Relaxed structures from a DFT study of Mo(CH3C(O)CC(CH3)O)(acac)2 adsorbed on Mo(110)

They can include metastable forms and reference structures, such as a clean host or a free molecule. Learned potentials proposed many of the starting structures, and made any amorphous part.

A slab (C15H20Mo101O6), relaxed in rev-vdW-DF2 with the first 50 atoms held:
142
Lattice="13.6343 0 0 -4.5448 12.8545 0 0 0 25" pbc="T T F"
Mo 0 0 6
Mo 2.727 0 6
Mo 5.454 0 6
Mo 8.181 0 6
Mo 10.907 0 6
Mo -0.909 2.571 6
Mo 1.818 2.571 6
Mo 4.545 2.571 6
Mo 7.272 2.571 6
Mo 9.998 2.571 6
Mo -1.818 5.142 6
Mo 0.909 5.142 6
Mo 3.636 5.142 6
Mo 6.363 5.142 6
Mo 9.089 5.142 6
Mo -2.727 7.713 6
Mo 0 7.713 6
Mo 2.727 7.713 6
Mo 5.454 7.713 6
Mo 8.181 7.713 6
Mo -3.636 10.284 6
Mo -0.909 10.284 6
Mo 1.818 10.284 6
Mo 4.545 10.284 6
Mo 7.272 10.284 6
Mo 0.909 1.286 8.226
Mo 3.636 1.286 8.226
Mo 6.363 1.286 8.226
Mo 9.089 1.286 8.226
Mo 11.816 1.286 8.226
Mo 0 3.856 8.226
Mo 2.727 3.856 8.226
Mo 5.454 3.856 8.226
Mo 8.181 3.856 8.226
Mo 10.907 3.856 8.226
Mo -0.909 6.427 8.226
Mo 1.818 6.427 8.226
Mo 4.545 6.427 8.226
Mo 7.272 6.427 8.226
Mo 9.999 6.427 8.226
Mo -1.818 8.998 8.226
Mo 0.909 8.998 8.226
Mo 3.636 8.998 8.226
Mo 6.363 8.998 8.226
Mo 9.089 8.998 8.226
Mo -2.727 11.569 8.226
Mo 0 11.569 8.226
Mo 2.727 11.569 8.226
Mo 5.454 11.569 8.226
Mo 8.181 11.569 8.226
Mo 13.617 0.002 10.405
Mo 7.305 2.591 10.422
Mo 9.998 2.584 10.44
Mo 12.719 2.551 10.441
Mo -0.022 7.699 10.428
Mo 10.906 7.697 10.441
Mo 7.263 10.294 10.444
Mo 0.923 12.842 10.447
Mo 8.185 0 10.468
Mo 10.88 0.006 10.467
Mo 1.814 2.572 10.491
Mo 4.541 2.576 10.455
Mo -1.804 5.128 10.466
Mo 0.927 5.121 10.48
Mo 3.642 5.141 10.451
Mo 6.356 5.145 10.451
Mo 9.092 5.163 10.462
Mo 2.711 7.727 10.483
Mo 5.453 7.709 10.451
Mo 8.179 7.72 10.454
Mo -3.621 10.271 10.455
Mo -0.896 10.282 10.464
Mo 1.794 10.3 10.482
Mo 4.533 10.284 10.467
Mo -1.811 12.846 10.485
Mo 11.829 1.323 12.542
Mo 3.659 1.255 12.639
Mo 6.35 1.318 12.575
Mo 5.444 3.884 12.588
Mo 8.173 3.886 12.562
Mo 10.925 3.861 12.568
Mo -0.931 6.436 12.563
Mo 4.569 6.427 12.593
Mo 7.273 6.428 12.596
Mo 9.989 6.445 12.59
Mo 1.82 6.458 12.563
Mo 3.687 8.983 12.584
Mo 6.364 8.991 12.578
Mo 9.048 8.982 12.572
Mo -2.878 11.609 12.564
Mo 2.757 11.576 12.641
Mo 8.181 11.607 12.551
Mo 0.965 1.329 12.704
Mo 9.101 1.328 12.717
Mo -0.009 3.857 12.718
Mo 2.808 3.852 12.729
Mo -1.804 8.968 12.683
Mo 0.944 8.952 12.72
Mo 5.463 11.607 12.68
Mo -0.042 11.548 12.777
O -1.712 10.811 14.059
C 2.366 2.019 14.342
O 1.274 4.181 14.308
C 1.079 2.774 14.537
H 5.895 10.854 14.567
C 4.389 12.574 14.649
Mo 5.839 0.176 14.748
C -1.727 9.576 14.749
C -0.407 8.979 14.827
C 0.839 9.748 14.83
O 0.582 11.136 14.813
O 3.098 12.021 14.763
C 9.098 1.131 15.04
H 10.126 1.434 15.256
H -0.371 8.014 15.34
C 5.433 11.65 15.254
C 3.26 1.928 15.445
O 4.22 1.045 15.52
C 8.114 2.001 15.526
H 9.899 9.803 15.469
O 6.846 1.706 15.613
H -0.792 2.946 15.595
H 7.902 4.134 15.551
H 2.884 9.723 15.559
C 0.204 2.499 15.745
H 6.276 12.204 15.683
C 1.897 9.324 15.827
C -2.757 9.446 15.828
H 0.078 1.413 15.871
H 1.961 8.228 15.863
H 9.548 3.567 15.971
H 4.954 11.026 16.027
C 8.477 3.348 16.074
H -2.859 8.392 16.121
H 2.63 3.755 16.445
C 3.226 2.855 16.633
H 0.626 2.92 16.673
H -2.469 10.035 16.719
H 1.632 9.698 16.836
H 4.26 3.148 16.867
H 8.185 3.394 17.136
H 2.825 2.329 17.517

A slab (C15H20Mo101O6), relaxed in rev-vdW-DF2 with the first 50 atoms held:
142
Lattice="13.6343 0 0 -4.5448 12.8545 0 0 0 25" pbc="T T F"
Mo 0 0 6
Mo 2.727 0 6
Mo 5.454 0 6
Mo 8.181 0 6
Mo 10.907 0 6
Mo -0.909 2.571 6
Mo 1.818 2.571 6
Mo 4.545 2.571 6
Mo 7.272 2.571 6
Mo 9.998 2.571 6
Mo -1.818 5.142 6
Mo 0.909 5.142 6
Mo 3.636 5.142 6
Mo 6.363 5.142 6
Mo 9.089 5.142 6
Mo -2.727 7.713 6
Mo 0 7.713 6
Mo 2.727 7.713 6
Mo 5.454 7.713 6
Mo 8.181 7.713 6
Mo -3.636 10.284 6
Mo -0.909 10.284 6
Mo 1.818 10.284 6
Mo 4.545 10.284 6
Mo 7.272 10.284 6
Mo 0.909 1.286 8.226
Mo 3.636 1.286 8.226
Mo 6.363 1.286 8.226
Mo 9.089 1.286 8.226
Mo 11.816 1.286 8.226
Mo 0 3.856 8.226
Mo 2.727 3.856 8.226
Mo 5.454 3.856 8.226
Mo 8.181 3.856 8.226
Mo 10.907 3.856 8.226
Mo -0.909 6.427 8.226
Mo 1.818 6.427 8.226
Mo 4.545 6.427 8.226
Mo 7.272 6.427 8.226
Mo 9.999 6.427 8.226
Mo -1.818 8.998 8.226
Mo 0.909 8.998 8.226
Mo 3.636 8.998 8.226
Mo 6.363 8.998 8.226
Mo 9.089 8.998 8.226
Mo -2.727 11.569 8.226
Mo 0 11.569 8.226
Mo 2.727 11.569 8.226
Mo 5.454 11.569 8.226
Mo 8.181 11.569 8.226
Mo 10.907 0.038 10.417
Mo 4.558 2.58 10.417
Mo 10.014 2.579 10.437
Mo 0.906 5.138 10.445
Mo 3.642 5.133 10.443
Mo 9.09 5.124 10.449
Mo 2.759 7.688 10.423
Mo -0.933 10.245 10.417
Mo 1.808 10.275 10.443
Mo 7.249 10.306 10.442
Mo 9.088 12.842 10.434
Mo 5.442 0.013 10.477
Mo -0.882 2.562 10.466
Mo 1.827 2.558 10.453
Mo 7.3 2.561 10.467
Mo 6.37 5.143 10.453
Mo 11.808 5.128 10.468
Mo -0.018 7.7 10.463
Mo 5.458 7.72 10.453
Mo 8.189 7.716 10.463
Mo 10.898 7.688 10.486
Mo -3.629 10.272 10.462
Mo 4.526 10.296 10.492
Mo -1.81 12.842 10.493
Mo 3.633 12.845 10.519
Mo 11.837 1.317 12.546
Mo 6.265 1.278 12.649
Mo 0.031 3.861 12.587
Mo 2.743 3.891 12.564
Mo 5.489 3.87 12.561
Mo 8.193 3.876 12.588
Mo 10.89 3.864 12.579
Mo 1.93 6.388 12.582
Mo 4.561 6.441 12.609
Mo 7.262 6.418 12.582
Mo 1.046 8.852 12.571
Mo 6.401 8.96 12.595
Mo 9.019 9.041 12.604
Mo 8.128 11.594 12.551
Mo 0.925 1.286 12.744
Mo 9.06 1.266 12.72
Mo 3.674 1.373 12.656
Mo -0.818 6.367 12.658
Mo 10.029 6.441 12.663
Mo 3.71 9.011 12.687
Mo -0.12 11.394 12.714
Mo 2.628 11.491 12.651
Mo -2.771 11.592 12.693
Mo 5.564 11.627 12.7
Mo -1.865 9.008 12.754
O 10.271 8.077 13.865
C -0.492 8.048 14.105
O 6.833 0.084 14.29
C -0.035 9.397 14.332
O 3.579 10.487 14.265
C 8.081 0.703 14.683
O 3.374 1.32 14.717
H -1.177 6.018 14.738
C 4.733 11.164 14.698
C 4.679 12.628 14.743
C 1.27 0.041 14.788
C 1.96 1.339 14.766
Mo 0.159 12.563 14.758
H 0.202 0.105 15.038
C -0.827 7.014 15.159
H 10.045 0.183 15.341
C -2.666 11.704 15.326
C 0.783 9.79 15.442
H 1.937 3.374 15.498
H 5.676 9.386 15.481
H 7.113 2.388 15.625
H 9.1 10.647 15.6
C 1.498 2.394 15.748
H 0.403 2.497 15.732
H -1.702 7.352 15.741
O 1.097 11.015 15.687
O -1.402 11.706 15.678
C 7.893 1.643 15.849
H 0.005 6.756 15.824
C 5.478 10.429 15.784
H 1.778 7.909 15.852
H -3.081 9.657 15.881
H 8.828 2.188 16.047
C -3.512 10.66 16.005
H 6.44 10.914 15.996
C 1.416 8.799 16.383
H 4.877 10.411 16.713
H 7.609 1.087 16.762
H 1.817 2.119 16.772
H 2.261 9.29 16.882
H -3.554 10.887 17.086
H 0.693 8.484 17.154

A slab (C15H20Mo101O6), relaxed in rev-vdW-DF2 with the first 50 atoms held:
142
Lattice="13.6343 0 0 -4.5448 12.8545 0 0 0 25" pbc="T T F"
Mo 0 0 6
Mo 2.727 0 6
Mo 5.454 0 6
Mo 8.181 0 6
Mo 10.907 0 6
Mo -0.909 2.571 6
Mo 1.818 2.571 6
Mo 4.545 2.571 6
Mo 7.272 2.571 6
Mo 9.998 2.571 6
Mo -1.818 5.142 6
Mo 0.909 5.142 6
Mo 3.636 5.142 6
Mo 6.363 5.142 6
Mo 9.089 5.142 6
Mo -2.727 7.713 6
Mo 0 7.713 6
Mo 2.727 7.713 6
Mo 5.454 7.713 6
Mo 8.181 7.713 6
Mo -3.636 10.284 6
Mo -0.909 10.284 6
Mo 1.818 10.284 6
Mo 4.545 10.284 6
Mo 7.272 10.284 6
Mo 0.909 1.286 8.226
Mo 3.636 1.286 8.226
Mo 6.363 1.286 8.226
Mo 9.089 1.286 8.226
Mo 11.816 1.286 8.226
Mo 0 3.856 8.226
Mo 2.727 3.856 8.226
Mo 5.454 3.856 8.226
Mo 8.181 3.856 8.226
Mo 10.907 3.856 8.226
Mo -0.909 6.427 8.226
Mo 1.818 6.427 8.226
Mo 4.545 6.427 8.226
Mo 7.272 6.427 8.226
Mo 9.999 6.427 8.226
Mo -1.818 8.998 8.226
Mo 0.909 8.998 8.226
Mo 3.636 8.998 8.226
Mo 6.363 8.998 8.226
Mo 9.089 8.998 8.226
Mo -2.727 11.569 8.226
Mo 0 11.569 8.226
Mo 2.727 11.569 8.226
Mo 5.454 11.569 8.226
Mo 8.181 11.569 8.226
Mo 10.912 0.03 10.448
Mo 1.828 2.545 10.422
Mo 10.001 2.603 10.445
Mo 11.801 5.133 10.441
Mo 2.723 7.713 10.42
Mo 5.44 7.753 10.449
Mo -0.904 10.284 10.45
Mo 1.819 10.252 10.423
Mo 4.564 10.322 10.427
Mo 9.088 12.839 10.445
Mo -1.812 12.853 10.446
Mo 8.197 0.001 10.472
Mo -0.897 2.561 10.457
Mo 4.565 2.571 10.476
Mo 7.271 2.563 10.475
Mo 0.896 5.104 10.462
Mo 3.621 5.156 10.47
Mo 6.329 5.16 10.476
Mo 9.068 5.162 10.457
Mo -2.715 7.693 10.47
Mo -0.008 7.706 10.468
Mo 8.166 7.716 10.463
Mo -3.623 10.265 10.465
Mo 7.255 10.3 10.467
Mo 0.924 12.846 10.474
Mo 10.903 3.862 12.537
Mo 0.923 1.273 12.587
Mo 3.631 1.26 12.577
Mo 11.86 1.281 12.574
Mo 9.172 1.372 12.632
Mo 0.011 3.813 12.558
Mo 8.145 3.892 12.57
Mo 7.227 6.414 12.593
Mo 9.962 6.437 12.61
Mo 0.902 8.987 12.626
Mo 6.386 9.004 12.625
Mo 9.059 9.037 12.567
Mo 3.663 9.068 12.623
Mo -2.774 11.586 12.579
Mo -0.05 11.563 12.6
Mo 2.683 11.57 12.554
Mo 8.174 11.605 12.606
Mo 6.349 1.244 12.696
Mo 2.781 3.83 12.71
Mo 5.455 3.774 12.674
Mo -0.92 6.387 12.72
Mo 1.74 6.408 12.656
Mo 4.528 6.447 12.698
Mo -1.841 9.001 12.742
Mo 5.474 11.61 12.732
C 4.115 4.826 14.198
O 2.79 12.694 14.324
H 9 2.192 14.548
C 4.18 12.8 14.529
C 2.672 4.67 14.677
O 1.915 5.901 14.685
O -0.876 6.543 14.731
Mo 2.718 7.768 14.675
O 3.595 9.739 14.672
C 4.952 5.847 14.85
H 10.049 6.135 14.84
H 6.211 8.513 14.849
O 0.928 8.826 14.762
C -0.25 9.529 14.758
C 4.857 10.273 14.809
H 0.566 11.601 14.763
C -1.827 7.478 14.859
C -1.526 8.872 14.985
C 5.015 11.682 14.957
C 9.069 1.258 15.205
H 6.71 4.649 15.241
C -0.105 10.918 15.345
O 4.245 6.891 15.45
C 10.505 6.973 15.435
C 5.898 9.397 15.466
H -2.292 9.487 15.463
H -1.076 11.406 15.496
H 5.922 11.983 15.486
H 10.075 1.26 15.64
H 9.759 7.766 15.568
C 6.176 5.509 15.671
H 6.872 6.361 15.748
H 6.795 9.977 15.712
H 8.305 1.464 15.973
H 2.968 2.96 15.952
C 2.449 3.927 15.971
H 1.374 3.748 16.128
H 0.418 10.838 16.316
H 10.72 6.494 16.409
H 5.48 8.935 16.376
H 5.855 5.242 16.696
H 2.829 4.519 16.826

A slab (C15H20Mo101O6), relaxed in rev-vdW-DF2 with the first 50 atoms held:
142
Lattice="13.6343 0 0 -4.5448 12.8545 0 0 0 25" pbc="T T F"
Mo 0 0 6
Mo 2.727 0 6
Mo 5.454 0 6
Mo 8.181 0 6
Mo 10.907 0 6
Mo -0.909 2.571 6
Mo 1.818 2.571 6
Mo 4.545 2.571 6
Mo 7.272 2.571 6
Mo 9.998 2.571 6
Mo -1.818 5.142 6
Mo 0.909 5.142 6
Mo 3.636 5.142 6
Mo 6.363 5.142 6
Mo 9.089 5.142 6
Mo -2.727 7.713 6
Mo 0 7.713 6
Mo 2.727 7.713 6
Mo 5.454 7.713 6
Mo 8.181 7.713 6
Mo -3.636 10.284 6
Mo -0.909 10.284 6
Mo 1.818 10.284 6
Mo 4.545 10.284 6
Mo 7.272 10.284 6
Mo 0.909 1.286 8.226
Mo 3.636 1.286 8.226
Mo 6.363 1.286 8.226
Mo 9.089 1.286 8.226
Mo 11.816 1.286 8.226
Mo 0 3.856 8.226
Mo 2.727 3.856 8.226
Mo 5.454 3.856 8.226
Mo 8.181 3.856 8.226
Mo 10.907 3.856 8.226
Mo -0.909 6.427 8.226
Mo 1.818 6.427 8.226
Mo 4.545 6.427 8.226
Mo 7.272 6.427 8.226
Mo 9.999 6.427 8.226
Mo -1.818 8.998 8.226
Mo 0.909 8.998 8.226
Mo 3.636 8.998 8.226
Mo 6.363 8.998 8.226
Mo 9.089 8.998 8.226
Mo -2.727 11.569 8.226
Mo 0 11.569 8.226
Mo 2.727 11.569 8.226
Mo 5.454 11.569 8.226
Mo 8.181 11.569 8.226
Mo -0.908 2.597 10.442
Mo 1.81 2.587 10.437
Mo 7.251 2.571 10.438
Mo 3.614 5.108 10.439
Mo 5.417 7.642 10.4
Mo -2.704 7.737 10.405
Mo 0.016 7.711 10.437
Mo 2.722 7.69 10.431
Mo -0.895 10.293 10.443
Mo 7.29 10.291 10.394
Mo -0.006 0.018 10.501
Mo 2.708 0.019 10.485
Mo 8.18 0.002 10.456
Mo 4.534 2.565 10.461
Mo 9.997 2.575 10.481
Mo 0.9 5.145 10.461
Mo 6.347 5.135 10.47
Mo 11.807 5.148 10.454
Mo 9.069 5.154 10.506
Mo 8.188 7.692 10.495
Mo -3.628 10.299 10.453
Mo 1.847 10.278 10.47
Mo 4.545 10.29 10.454
Mo 6.37 12.847 10.49
Mo 0.902 12.851 10.452
Mo 6.323 8.968 12.427
Mo -1.744 9.02 12.537
Mo 3.632 1.276 12.599
Mo 6.35 1.279 12.579
Mo 9.031 1.268 12.57
Mo 2.721 3.832 12.556
Mo -0.026 3.865 12.575
Mo 5.472 3.865 12.604
Mo 8.086 3.897 12.627
Mo -0.87 6.425 12.596
Mo 1.799 6.426 12.567
Mo 4.541 6.439 12.645
Mo 10.112 6.483 12.629
Mo 0.933 9.011 12.594
Mo 9.138 8.954 12.634
Mo -2.71 11.503 12.639
Mo 8.205 11.476 12.639
Mo 0.003 11.591 12.59
Mo 2.72 11.576 12.609
Mo 5.442 11.64 12.638
Mo 0.843 1.309 12.718
Mo 11.765 1.341 12.711
Mo 10.862 3.803 12.713
Mo 3.609 8.981 12.752
Mo 7.287 6.451 12.999
O 9.402 3.961 14.303
O -3.985 11.736 14.273
O 6.912 11.733 14.338
C 8.983 6.339 14.489
Mo 6.841 9.507 14.63
C 0.598 0.237 14.685
C 11.586 0.267 14.721
C 4.061 7.601 14.705
C 9.567 7.654 14.742
O 8.774 8.8 14.725
C 12.912 0.848 14.827
C 5.286 6.81 14.838
C 9.722 5.184 14.855
O 6.528 7.443 14.871
C 3.93 9.076 14.963
H 3.185 7.06 15.089
H -2.463 8.964 15.306
H 9.534 0.369 15.392
H 12.912 1.771 15.415
O 5.095 9.711 15.388
H 2.579 0.095 15.536
H -2.035 7.239 15.459
C 10.79 7.966 15.585
H 1.844 8.954 15.561
C 10.541 0.663 15.736
H 6.111 4.989 15.675
H 4.328 5.066 15.701
C 1.581 0.468 15.813
C 5.248 5.655 15.822
H 2.6 10.542 15.838
H 10.545 1.75 15.891
H 11.594 4.765 15.9
C 2.773 9.456 15.871
H 1.667 1.542 16.037
C 10.535 4.978 16.113
H 10.116 4.096 16.622
H 10.731 0.162 16.704
H 10.509 8.016 16.654
H -3.296 12.796 16.728
H 10.472 5.827 16.798
H 5.285 6.052 16.854
H 3.003 9.169 16.915

A slab (C15H20Mo101O6), relaxed in rev-vdW-DF2 with the first 50 atoms held:
142
Lattice="13.6343 0 0 -4.5448 12.8545 0 0 0 25" pbc="T T F"
Mo 0 0 6
Mo 2.727 0 6
Mo 5.454 0 6
Mo 8.181 0 6
Mo 10.907 0 6
Mo -0.909 2.571 6
Mo 1.818 2.571 6
Mo 4.545 2.571 6
Mo 7.272 2.571 6
Mo 9.998 2.571 6
Mo -1.818 5.142 6
Mo 0.909 5.142 6
Mo 3.636 5.142 6
Mo 6.363 5.142 6
Mo 9.089 5.142 6
Mo -2.727 7.713 6
Mo 0 7.713 6
Mo 2.727 7.713 6
Mo 5.454 7.713 6
Mo 8.181 7.713 6
Mo -3.636 10.284 6
Mo -0.909 10.284 6
Mo 1.818 10.284 6
Mo 4.545 10.284 6
Mo 7.272 10.284 6
Mo 0.909 1.286 8.226
Mo 3.636 1.286 8.226
Mo 6.363 1.286 8.226
Mo 9.089 1.286 8.226
Mo 11.816 1.286 8.226
Mo 0 3.856 8.226
Mo 2.727 3.856 8.226
Mo 5.454 3.856 8.226
Mo 8.181 3.856 8.226
Mo 10.907 3.856 8.226
Mo -0.909 6.427 8.226
Mo 1.818 6.427 8.226
Mo 4.545 6.427 8.226
Mo 7.272 6.427 8.226
Mo 9.999 6.427 8.226
Mo -1.818 8.998 8.226
Mo 0.909 8.998 8.226
Mo 3.636 8.998 8.226
Mo 6.363 8.998 8.226
Mo 9.089 8.998 8.226
Mo -2.727 11.569 8.226
Mo 0 11.569 8.226
Mo 2.727 11.569 8.226
Mo 5.454 11.569 8.226
Mo 8.181 11.569 8.226
Mo 1.823 2.545 10.449
Mo 3.623 5.125 10.442
Mo 6.375 5.147 10.444
Mo -1.817 5.16 10.447
Mo -2.73 7.724 10.437
Mo -0.002 7.685 10.431
Mo 5.469 7.737 10.372
Mo 8.201 7.712 10.443
Mo 4.54 10.29 10.449
Mo 7.285 10.289 10.445
Mo 0.001 0.008 10.467
Mo 5.446 0.003 10.493
Mo 8.166 0.008 10.48
Mo 4.546 2.572 10.471
Mo 7.249 2.568 10.457
Mo 9.992 2.581 10.477
Mo 12.715 2.587 10.46
Mo 0.935 5.133 10.463
Mo 9.087 5.138 10.496
Mo 2.71 7.715 10.482
Mo -3.633 10.289 10.457
Mo -0.895 10.284 10.464
Mo 1.823 10.283 10.498
Mo -1.82 12.852 10.456
Mo 6.369 12.851 10.451
Mo 9.103 1.239 12.539
Mo -0.919 6.4 12.538
Mo 4.528 6.433 12.51
Mo 6.377 9.018 12.538
Mo 0.904 1.288 12.608
Mo 11.845 1.256 12.584
Mo 5.507 3.837 12.63
Mo -0.059 3.893 12.569
Mo 7.22 6.458 12.63
Mo -1.846 8.955 12.578
Mo 3.759 9.02 12.602
Mo 9.089 9.019 12.588
Mo -2.72 11.562 12.585
Mo -0.063 11.55 12.615
Mo 5.513 11.587 12.562
Mo 8.203 11.572 12.606
Mo 6.381 1.249 12.679
Mo 3.635 1.308 12.731
Mo 8.164 3.845 12.667
Mo 10.921 3.848 12.732
Mo 2.642 3.857 12.651
Mo 9.929 6.379 12.709
Mo 0.815 8.936 12.682
Mo 2.673 11.502 12.659
Mo 1.869 6.493 12.784
O 9.644 3.526 14.33
C 8.476 5.589 14.282
O 2.952 9.896 14.309
H 6.986 0.882 14.649
C 9.783 4.937 14.57
C 5.241 2.342 14.668
O 5.324 3.746 14.739
O 2.616 3.771 14.723
Mo 4.018 5.356 14.689
O 6.334 6.367 14.729
C 1.457 7.926 14.668
C 1.715 9.391 14.696
H 0.555 1.902 14.829
C 2.712 2.377 14.792
C 3.96 1.716 14.953
H 0.446 7.791 15.08
C 7.405 5.743 15.191
C 2.282 6.759 15.25
C 6.453 1.674 15.282
C 1.49 1.776 15.437
H 3.971 0.786 15.525
H 7.219 2.421 15.524
H 1.088 11.275 15.538
H 1.631 0.709 15.648
H 11.598 4.821 15.722
O 3.569 6.984 15.679
C 10.586 5.242 15.815
H 0.505 5.626 15.797
C 1.079 10.204 15.8
H 10.677 6.33 15.947
H 0.038 9.898 15.974
H 6.18 1.103 16.185
C 1.422 6.01 16.271
H 1.266 2.311 16.378
C 7.377 5.287 16.617
H 10.119 4.809 16.716
H 1.964 5.159 16.704
H 1.652 10.075 16.738
H 7.921 4.344 16.756
H 6.338 5.165 16.953
H 1.14 6.694 17.092
H 7.852 6.049 17.259
